Relaxed structures: Cmcm Ca3VN3(001) on I-42d CuInS2(110)

2 cells of Ca3VN3(001) on 2 of CuInS2(110), with [1-10] along [1-11]; the film is strained by +2.1% and −3.5% in the plane and +0.5% along its normal. The learned potential PET-MAD placed the film on the substrate, for up to three pairs of terminations. DFT then relaxed up to 6 Å on each side of the interface, with the rest of the substrate held and the rest of the film rigid, and the same atoms of each slab alone.

The interface (54 Ca, 24 Cu, 24 In, 54 N, 48 S and 18 V atoms), relaxed in r2SCAN+rVV10:
222
Lattice="6.7768 0 0 2.1414 12.7362 0 0 0 57.6" pbc="T T F"
S 1.046 3.769 6.581
S 5.505 10.137 6.581
S 5.702 0.843 6.705
S 3.384 7.211 6.705
In 1.35 5.997 7.313
In 5.809 12.365 7.313
Cu 5.923 2.984 7.381
Cu 3.605 9.352 7.381
Cu 2.058 3.312 8.563
Cu 6.517 9.68 8.563
In 0.067 0.03 8.73
S 4.342 3.916 8.65
In 4.526 6.399 8.73
S 2.024 10.284 8.65
S 2.329 0.976 8.87
S 6.788 7.344 8.87
S 1.138 4.064 10.556
S 5.597 10.432 10.556
Cu 3.407 -0.001 10.665
In 5.593 3.179 10.665
Cu 1.089 6.367 10.665
In 3.276 9.547 10.665
S 5.591 0.704 10.79
S 3.273 7.072 10.79
S 2.187 0.704 12.502
S 6.646 7.072 12.502
Cu 0 0 12.615
In 2.23 3.184 12.615
Cu 4.459 6.368 12.615
In 6.689 9.552 12.615
S 4.546 4.072 12.727
S 2.228 10.441 12.727
S 5.705 0.888 14.445
S 3.387 7.257 14.445
In 3.388 0 14.558
Cu 5.618 3.184 14.558
In 1.071 6.368 14.558
Cu 3.3 9.552 14.558
S 1.028 3.888 14.671
S 5.487 10.256 14.671
S 4.416 3.888 16.389
S 2.099 10.256 16.389
In 0 0 16.502
Cu 2.23 3.184 16.502
In 4.459 6.368 16.502
Cu 6.689 9.552 16.502
S 2.316 0.888 16.614
S 6.775 7.257 16.614
S 1.157 4.072 18.332
S 5.617 10.441 18.332
Cu 3.388 0 18.445
In 5.618 3.184 18.445
Cu 1.071 6.368 18.445
In 3.3 9.552 18.445
S 5.575 0.704 18.558
S 3.257 7.072 18.558
S 2.187 0.704 20.276
S 6.646 7.072 20.276
Cu 0 0 20.389
In 2.23 3.184 20.389
Cu 4.459 6.368 20.389
In 6.689 9.552 20.389
S 4.546 4.072 20.501
S 2.228 10.441 20.501
S 5.705 0.888 22.219
S 3.387 7.257 22.219
In 3.388 0 22.332
Cu 5.618 3.184 22.332
In 1.071 6.368 22.332
Cu 3.3 9.552 22.332
S 1.028 3.888 22.445
S 5.487 10.256 22.445
Cu 6.794 9.434 24.14
S 4.416 3.882 24.158
S 2.147 10.249 24.173
S 2.307 0.963 24.348
Cu 2.21 3.261 24.317
In 4.441 6.358 24.284
In 2.168 12.729 24.253
S 6.783 7.198 24.466
S 5.71 10.461 25.859
S 1.143 4.234 26.099
In 5.673 3.225 26.197
In 3.475 9.528 26.159
Cu 5.452 12.711 26.168
S 5.577 0.726 26.32
S 3.199 7.081 26.355
Cu 7.576 6.525 26.643
Cu 4.982 6.395 27.556
Cu 2.602 12.644 27.564
S 2.406 0.805 28.057
In 2.064 3.316 28.23
S 4.545 4.182 28.176
In 6.551 10.423 28.231
S 2.419 10.464 28.22
S 6.631 7.483 28.596
Ca 4.86 6.176 30.546
V 2.881 9.838 30.503
Ca 5.599 12.677 30.468
Ca 4.696 3.083 30.84
V 1.589 3.622 30.818
Ca 1.518 6.668 30.814
Ca 0.392 0.138 30.867
N 3.473 8.203 30.876
N 6.765 4.355 31.042
Ca 5.843 9.317 30.955
N 2.048 1.927 31.098
N 2.953 4.748 31.076
N 4.104 11.039 31.053
N 8.127 10.261 31.187
V 5.272 1.074 33.241
Ca 3.348 8.065 33.326
N 0.13 0.306 33.381
Ca 2.243 1.669 33.414
N 4.737 2.783 33.399
Ca 6.535 4.453 33.397
Ca 3.171 4.867 33.396
N 1.262 6.754 33.382
V 6.378 7.476 33.379
N 5.788 9.184 33.431
Ca 7.623 10.789 33.425
Ca 4.252 11.183 33.385
N 5.021 6.315 33.472
N 6.068 12.666 33.466
Ca 0.363 0.229 35.907
N 2.201 1.85 35.906
Ca 4.701 3.003 35.905
V 1.63 3.556 35.905
N 6.76 4.309 35.906
N 2.997 4.732 35.906
Ca 4.846 6.23 35.907
Ca 1.434 6.597 35.907
N 3.271 8.218 35.906
Ca 5.772 9.371 35.905
V 2.701 9.924 35.905
N 7.83 10.677 35.906
N 4.067 11.1 35.906
Ca 5.916 12.598 35.907
N 0.171 0.341 38.443
V 5.299 1.093 38.442
Ca 2.225 1.647 38.443
N 4.73 2.801 38.444
Ca 6.565 4.421 38.44
Ca 3.154 4.788 38.443
N 5.002 6.287 38.442
N 1.241 6.709 38.443
V 6.369 7.461 38.442
Ca 3.296 8.015 38.443
N 5.801 9.169 38.444
Ca 7.636 10.789 38.44
Ca 4.225 11.156 38.443
N 6.073 12.655 38.442
Ca 0.363 0.229 40.98
N 2.201 1.85 40.979
Ca 4.701 3.003 40.978
V 1.63 3.556 40.978
N 6.76 4.309 40.979
N 2.997 4.732 40.979
Ca 4.846 6.23 40.979
Ca 1.434 6.597 40.98
N 3.271 8.218 40.979
Ca 5.772 9.371 40.978
V 2.701 9.924 40.978
N 7.83 10.677 40.979
N 4.067 11.1 40.979
Ca 5.916 12.598 40.979
N 0.171 0.341 43.515
V 5.299 1.093 43.515
Ca 2.225 1.647 43.516
N 4.73 2.801 43.517
Ca 6.565 4.421 43.513
Ca 3.154 4.788 43.516
N 5.002 6.287 43.515
N 1.241 6.709 43.515
V 6.369 7.461 43.515
Ca 3.296 8.015 43.516
N 5.801 9.169 43.517
Ca 7.636 10.789 43.513
Ca 4.225 11.156 43.516
N 6.073 12.655 43.515
Ca 0.363 0.229 46.053
N 2.201 1.85 46.052
Ca 4.701 3.003 46.05
V 1.63 3.556 46.051
N 6.76 4.309 46.052
N 2.997 4.732 46.051
Ca 4.846 6.23 46.052
Ca 1.434 6.597 46.053
N 3.271 8.218 46.052
Ca 5.772 9.371 46.05
V 2.701 9.924 46.051
N 7.83 10.677 46.052
N 4.067 11.1 46.051
Ca 5.916 12.598 46.052
N 0.15 0.337 48.533
Ca 2.224 1.681 48.54
N 4.726 2.796 48.537
Ca 6.556 4.412 48.549
Ca 3.131 4.79 48.517
N 1.221 6.705 48.533
Ca 3.295 8.049 48.54
N 5.796 9.164 48.537
Ca 7.627 10.78 48.549
Ca 4.202 11.158 48.517
V 5.287 1.088 48.579
N 4.988 6.293 48.575
V 6.358 7.457 48.579
N 6.058 12.661 48.575
N 2.973 4.704 50.915
N 4.043 11.072 50.915
Ca 0.408 0.19 50.957
N 2.185 1.818 50.974
Ca 4.676 3.033 50.964
V 1.612 3.532 51.039
N 6.748 4.296 50.982
Ca 1.478 6.558 50.957
N 3.255 8.186 50.974
Ca 5.747 9.401 50.964
V 2.682 9.9 51.039
N 7.819 10.664 50.982
Ca 4.751 6.213 51.075
Ca 5.821 12.581 51.075

The strained slab of Cmcm Ca3VN3(001) alone (54 Ca, 54 N and 18 V atoms), relaxed in r2SCAN+rVV10:
126
Lattice="6.7768 0 0 2.1414 12.7362 0 0 0 33.6" pbc="T T F"
V 1.635 3.579 6.639
V 2.706 9.947 6.639
N 2.23 1.857 6.749
N 6.764 4.378 6.734
Ca 4.755 6.246 6.654
N 3.3 8.225 6.749
N 7.835 10.746 6.734
Ca 5.826 12.614 6.654
Ca 0.438 0.222 6.76
Ca 4.687 3.088 6.754
N 3.002 4.749 6.832
Ca 1.509 6.59 6.76
Ca 5.758 9.456 6.754
N 4.072 11.117 6.832
V 5.298 1.134 9.128
V 6.369 7.502 9.128
N 0.162 0.382 9.221
Ca 2.235 1.744 9.192
N 4.75 2.843 9.221
Ca 6.588 4.454 9.182
Ca 3.148 4.839 9.226
N 5.01 6.345 9.191
N 1.232 6.751 9.22
Ca 3.306 8.112 9.192
N 5.82 9.211 9.221
Ca 7.658 10.822 9.182
Ca 4.219 11.207 9.226
N 6.08 12.713 9.191
Ca 0.378 0.268 11.728
N 2.215 1.889 11.727
Ca 4.716 3.042 11.726
V 1.645 3.594 11.726
N 6.774 4.348 11.727
N 3.011 4.771 11.727
Ca 4.86 6.269 11.728
Ca 1.448 6.636 11.728
N 3.286 8.257 11.727
Ca 5.786 9.41 11.726
V 2.716 9.962 11.726
N 7.845 10.716 11.727
N 4.082 11.139 11.727
Ca 5.931 12.637 11.728
N 0.185 0.379 14.264
V 5.313 1.132 14.263
Ca 2.24 1.686 14.264
N 4.745 2.839 14.265
Ca 6.58 4.46 14.262
Ca 3.169 4.827 14.264
N 5.017 6.325 14.264
N 1.256 6.747 14.264
V 6.384 7.5 14.263
Ca 3.311 8.054 14.264
N 5.815 9.208 14.265
Ca 7.65 10.828 14.262
Ca 4.24 11.195 14.264
N 6.087 12.693 14.264
Ca 0.378 0.268 16.801
N 2.215 1.889 16.8
Ca 4.716 3.042 16.799
V 1.645 3.594 16.799
N 6.774 4.348 16.8
N 3.011 4.771 16.8
Ca 4.86 6.269 16.8
Ca 1.448 6.636 16.801
N 3.286 8.257 16.8
Ca 5.786 9.41 16.799
V 2.716 9.962 16.799
N 7.845 10.716 16.8
N 4.082 11.139 16.8
Ca 5.931 12.637 16.8
N 0.185 0.379 19.337
V 5.313 1.132 19.336
Ca 2.24 1.686 19.337
N 4.745 2.839 19.338
Ca 6.58 4.46 19.334
Ca 3.169 4.827 19.337
N 5.017 6.325 19.336
N 1.256 6.747 19.337
V 6.384 7.5 19.336
Ca 3.311 8.054 19.337
N 5.815 9.208 19.338
Ca 7.65 10.828 19.334
Ca 4.24 11.195 19.337
N 6.087 12.693 19.336
Ca 0.378 0.268 21.874
N 2.215 1.889 21.873
Ca 4.716 3.042 21.872
V 1.645 3.594 21.872
N 6.774 4.348 21.873
N 3.011 4.771 21.873
Ca 4.86 6.269 21.873
Ca 1.448 6.636 21.874
N 3.286 8.257 21.873
Ca 5.786 9.41 21.872
V 2.716 9.962 21.872
N 7.845 10.716 21.873
N 4.082 11.139 21.873
Ca 5.931 12.637 21.873
Ca 3.146 4.829 24.338
Ca 4.217 11.197 24.338
N 0.165 0.376 24.354
V 5.302 1.127 24.4
Ca 2.238 1.719 24.362
N 4.74 2.834 24.358
Ca 6.571 4.451 24.37
N 5.002 6.332 24.397
N 1.236 6.744 24.354
V 6.372 7.495 24.4
Ca 3.309 8.088 24.362
N 5.811 9.202 24.358
Ca 7.641 10.819 24.37
N 6.073 12.7 24.397
N 2.987 4.743 26.736
N 4.058 11.111 26.736
Ca 0.422 0.229 26.778
N 2.199 1.857 26.796
Ca 4.691 3.071 26.785
N 6.763 4.335 26.804
Ca 1.493 6.597 26.778
N 3.27 8.225 26.796
Ca 5.762 9.439 26.785
N 7.834 10.703 26.804
V 1.626 3.571 26.861
Ca 4.765 6.252 26.896
V 2.697 9.939 26.861
Ca 5.836 12.62 26.896
